Relaxed structures from a DFT study of a free-standing (100) film of 6 cation layers cut from rutile (P42/mnm) SnO2; in-plane lattice relaxed, with areas as cut, bare

They can include metastable forms, forms that only their symmetry keeps from distorting, and reference structures, such as a clean host or a free molecule. Many lattices were held, and may come from another functional. Learned potentials proposed many of the starting structures, and made any amorphous part.

A film (12 O and 6 Sn atoms), relaxed in r2SCAN+rVV10 with the lattice free:
18
Lattice="3.1448 -0.0001 0 -0.0001 4.8032 0 0 0 28" pbc="T T F"
O 1.584 4.167 6.982
Sn 0.011 4.784 8.027
O 1.584 1.107 8.877
O 0.011 3.43 9.541
Sn 1.584 2.44 10.427
O 0.011 1.488 11.339
O 1.584 3.892 11.894
Sn 0.011 0.036 12.809
O 1.584 0.978 13.729
O 0.011 3.38 14.269
Sn 1.584 2.437 15.19
O 0.011 1.491 16.105
O 1.584 3.89 16.659
Sn 0.012 0.039 17.571
O 1.584 1.029 18.458
O 0.012 3.509 19.121
Sn 1.584 2.383 19.972
O 0.012 1.768 21.018
